Relaxed surfaces of BiPd4Pt4 (I4/mmm)

Miller indices refer to the conventional cell with roughly a = 8.5 Å, c = 4.0 Å. A slab's termination, or an adsorbate's site, needn't be the most stable one. Unless it was free, the lattice is the bulk crystal's, which may come from another functional.

A (301) slab (5 Bi, 20 Pd and 20 Pt atoms), relaxed in r2SCAN:
45
Lattice="8.4679 0 0 4.1862 7.3607 0 0 0 23.7566" pbc="T T F"
Bi 2.812 1.636 7.114
Pd 8.368 1.639 7.228
Pd 5.561 6.463 7.228
Pd 5.63 1.585 7.302
Pd 4.161 4.11 7.302
Pt 11.144 6.482 7.295
Pt 7.001 4.073 7.368
Pt 9.751 4.123 7.356
Pt 8.405 6.437 7.356
Bi 12.634 7.349 9.501
Pd 5.588 0.023 9.614
Pt 4.188 2.436 9.572
Pd 9.847 2.439 9.571
Pt 6.989 2.465 9.604
Pd 2.782 4.846 9.614
Pt 5.597 4.857 9.604
Pt 8.377 4.873 9.633
Pd 6.988 7.354 9.571
Pt 1.455 0.846 11.897
Pt 4.223 0.876 11.878
Pd 7.08 0.865 11.888
Pt 2.849 3.238 11.878
Pd 8.46 3.249 11.868
Pt 5.617 3.267 11.86
Pd 4.253 5.727 11.888
Pd 7.006 5.748 11.868
Bi 9.863 5.737 11.878
Pd 9.953 4.091 14.142
Pd 8.477 6.629 14.142
Pt 11.349 6.602 14.124
Pt 8.552 1.649 14.153
Pt 2.884 1.678 14.185
Pd 5.693 1.675 14.186
Pd 4.27 4.12 14.186
Pt 5.661 6.618 14.153
Bi 7.093 4.126 14.255
Pt 0.071 0.041 16.388
Pt 11.322 5.037 16.401
Pt 9.976 7.351 16.401
Pd 2.912 0.003 16.454
Pd 1.442 2.529 16.454
Pd 7.173 2.475 16.529
Pd 5.697 5.011 16.529
Pt 8.582 4.992 16.462
Bi 4.261 2.478 16.643

A (110) slab (6 Bi, 24 Pd and 24 Pt atoms), relaxed in r2SCAN:
54
Lattice="3.9692 0 0 0 12.0426 0 0 0 32.5239" pbc="T T F"
Bi 0 0.059 7.374
Pd 0 8.078 7.528
Pd 1.985 10.025 7.501
Pt 0 2.133 9.225
Pd 0 5.865 9.192
Pd 1.985 0.163 9.283
Pt 1.985 3.981 9.339
Pt 1.985 7.905 9.275
Pt 0 10.097 9.352
Pt 0 8.015 11.143
Pd 0 0.04 11.229
Pt 0 3.98 11.241
Pd 1.985 5.999 11.198
Pt 1.985 9.991 11.192
Pt 1.985 2.052 11.254
Pd 1.985 8.039 13.216
Pd 0 9.972 13.206
Pd 0 2.036 13.275
Pd 1.985 3.992 13.265
Bi 0 6.031 13.276
Bi 1.985 12.019 13.256
Pt 1.985 2.029 15.287
Pt 0 3.987 15.297
Pd 1.985 6.02 15.305
Pt 0 8.051 15.282
Pt 1.985 9.991 15.264
Pd 0 12.026 15.276
Pt 0 2.029 17.242
Pd 0 6.005 17.248
Pt 1.985 8.051 17.237
Pt 0 10.008 17.227
Pd 1.985 12.041 17.219
Pt 1.985 3.97 17.26
Bi 0 0.01 19.248
Pd 0 8.057 19.249
Pd 1.985 2.018 19.308
Pd 0 3.95 19.318
Bi 1.985 5.997 19.268
Pd 1.985 10.013 19.259
Pt 1.985 3.97 21.332
Pd 0 6.062 21.295
Pt 1.985 8.073 21.27
Pt 0 10.001 21.283
Pd 1.985 12.021 21.326
Pt 0 1.993 21.381
Pt 1.985 1.884 23.249
Pt 0 4.076 23.172
Pd 1.985 6.184 23.241
Pt 1.985 10.002 23.185
Pt 0 8.154 23.298
Pd 0 11.886 23.332
Pd 0 2.057 24.996
Pd 1.985 4.004 25.023
Bi 0 6.08 25.15

A (411) slab (12 Bi, 48 Pd and 48 Pt atoms), relaxed in r2SCAN:
108
Lattice="8.4679 0 0 2.9816 18.5521 0 0 0 25.4828" pbc="T T F"
Bi 1.449 2.573 7.316
Pd 4.273 2.517 7.443
Pd 7.008 2.551 7.448
Pd 2.795 0.218 7.945
Pt 5.639 0.257 8.009
Pt 8.442 0.283 8
Pt 7.102 9.638 8.109
Pt 9.849 9.593 8.121
Pd 4.218 9.71 8.054
Pd 5.601 7.377 8.38
Pd 7.182 16.511 8.431
Pt 2.783 7.356 8.469
Pt 8.477 7.377 8.509
Pt 4.297 16.555 8.518
Pt 10.035 16.611 8.56
Bi 7.027 5.004 8.823
Pd 4.169 4.96 8.931
Bi 8.578 14.129 8.902
Pd 1.411 5.002 8.992
Pd 5.664 14.175 9.042
Pd 2.945 14.244 9.105
Pd 9.974 11.86 9.606
Pt 2.822 2.634 9.739
Pt 7.078 11.841 9.659
Pt 4.302 11.891 9.702
Pt 5.623 2.618 9.79
Pd 8.473 2.631 9.762
Pt 4.238 0.276 10.331
Pd 1.428 0.283 10.356
Pt 7.019 0.254 10.353
Pt 8.492 9.533 10.419
Pd 2.88 9.58 10.409
Pt 5.683 9.574 10.381
Bi 4.264 7.101 10.828
Pd 1.403 7.076 10.923
Pd 7.085 7.133 10.909
Bi 5.795 16.383 10.876
Pd 8.612 16.373 10.908
Pd 2.925 16.348 10.972
Pt 2.82 4.734 11.509
Pd 5.677 4.763 11.506
Pt 8.478 4.76 11.519
Pt 4.322 13.998 11.55
Pd 7.161 13.992 11.486
Pt 9.969 14.005 11.501
Pt 1.449 2.448 12.143
Pt 4.226 2.413 12.13
Pt 2.918 11.735 12.127
Pt 5.696 11.697 12.133
Pd 8.547 11.703 12.093
Pd 7.061 2.428 12.153
Bi 0.009 0.008 12.711
Pd 2.88 0.019 12.74
Pd 7.079 9.257 12.743
Pd 8.6 18.527 12.712
Pd 4.34 9.301 12.771
Bi 9.95 9.268 12.772
Pd 2.898 6.848 13.33
Pt 8.509 6.828 13.34
Pt 7.244 16.131 13.35
Pt 5.733 6.863 13.353
Pd 4.394 16.125 13.39
Pt 10.023 16.093 13.356
Pt 8.618 13.83 13.933
Pt 1.481 4.516 13.964
Pd 4.282 4.513 13.977
Pt 7.139 4.542 13.974
Pt 2.971 13.823 13.981
Pd 5.779 13.836 13.997
Pd 10.015 11.48 14.511
Pd 2.874 2.143 14.574
Pd 8.556 2.2 14.56
Bi 7.145 11.445 14.607
Pd 4.328 11.455 14.575
Bi 5.695 2.175 14.655
Pt 2.939 9.022 15.129
Pd 8.531 8.993 15.127
Pd 10.061 18.248 15.074
Pt 4.448 18.295 15.064
Pt 7.257 18.254 15.102
Pt 5.721 9 15.152
Pd 1.486 6.645 15.721
Pt 7.136 6.642 15.744
Pt 4.336 6.658 15.693
Pt 8.639 15.937 15.781
Pt 5.862 15.987 15.824
Pd 2.966 15.968 15.877
Pd 9.996 13.584 16.378
Pd 7.277 13.653 16.441
Pd 8.547 4.274 16.491
Pd 5.79 4.316 16.552
Bi 4.362 13.699 16.581
Bi 2.932 4.272 16.66
Pt 2.905 11.217 16.923
Pt 1.482 1.899 16.974
Pt 7.176 1.92 17.014
Pt 8.643 11.273 16.965
Pd 4.357 1.899 17.103
Pd 5.758 11.317 17.052
Pd 8.722 18.118 17.429
Pt 3.091 18.235 17.362
Pt 5.838 18.19 17.374
Pt 1.516 8.993 17.483
Pt 4.32 9.019 17.474
Pd 7.164 9.058 17.538
Pd 2.95 6.725 18.035
Pd 5.685 6.759 18.04
Bi 8.51 6.703 18.167

A (211) slab (8 Bi, 32 Pd and 32 Pt atoms), relaxed in r2SCAN:
72
Lattice="8.4679 0 0 2.7908 12.369 0 0 0 25.4971" pbc="T T F"
Bi 5.633 11.116 7.222
Pd 8.583 11.144 7.338
Pd 2.847 11.178 7.414
Pd 4.287 0.957 8.174
Pt 1.494 0.943 8.316
Pt 7.166 0.967 8.259
Pd 5.636 7.256 8.287
Pt 2.878 7.265 8.401
Pt 8.63 7.304 8.388
Pd 7.082 9.48 9.009
Pt 8.554 3.048 9.123
Pt 2.876 3.051 9.138
Pd 5.678 3.07 9.075
Pt 4.27 9.519 9.083
Pt 9.973 9.505 9.084
Pd 1.496 5.317 9.696
Bi 7.07 5.372 9.661
Pd 4.233 5.377 9.822
Pd 2.881 11.714 10.138
Pd 5.662 11.715 10.137
Bi 8.469 11.735 10.062
Pt 2.869 7.896 10.908
Pt 5.647 7.91 10.865
Pd 8.462 7.957 10.922
Pd 7.059 1.611 11.039
Pt 1.479 1.598 11.057
Pt 4.236 1.601 11.062
Pt 2.862 3.868 11.773
Pt 5.628 3.87 11.775
Pd 8.47 3.862 11.766
Pt 4.255 10.091 11.899
Pt 7.012 10.141 11.937
Pd 9.871 10.12 11.92
Pd 7.028 6.166 12.515
Bi 1.39 6.148 12.568
Pd 4.271 6.168 12.561
Pd 5.592 0.016 12.936
Bi 8.474 0.037 12.929
Pd 2.836 0.019 12.983
Pd 2.783 8.433 13.577
Pt 5.642 8.413 13.56
Pt 8.399 8.462 13.598
Pd 1.394 2.323 13.731
Pt 4.235 2.315 13.722
Pt 7.002 2.317 13.724
Pt 5.627 4.583 14.435
Pt 8.384 4.586 14.441
Pd 2.804 4.573 14.458
Pd 4.192 10.597 14.575
Pt 7.007 10.644 14.632
Pt 9.785 10.657 14.589
Bi 4.185 6.818 15.435
Pd 6.992 6.838 15.36
Pd 9.773 6.84 15.36
Pd 5.631 0.807 15.675
Bi 2.793 0.813 15.836
Pd 8.367 0.867 15.801
Pt 1.309 3.137 16.374
Pd 4.185 3.114 16.422
Pt 6.987 3.133 16.359
Pt 2.681 9.048 16.413
Pt 8.384 9.035 16.414
Pd 5.572 9.073 16.488
Pt 4.024 11.249 17.11
Pt 9.776 11.288 17.096
Pt 2.697 5.218 17.238
Pt 8.37 5.241 17.181
Pd 7.018 11.298 17.211
Pd 5.576 5.227 17.323
Pd 9.807 7.375 18.083
Pd 4.072 7.41 18.159
Bi 7.021 7.437 18.275
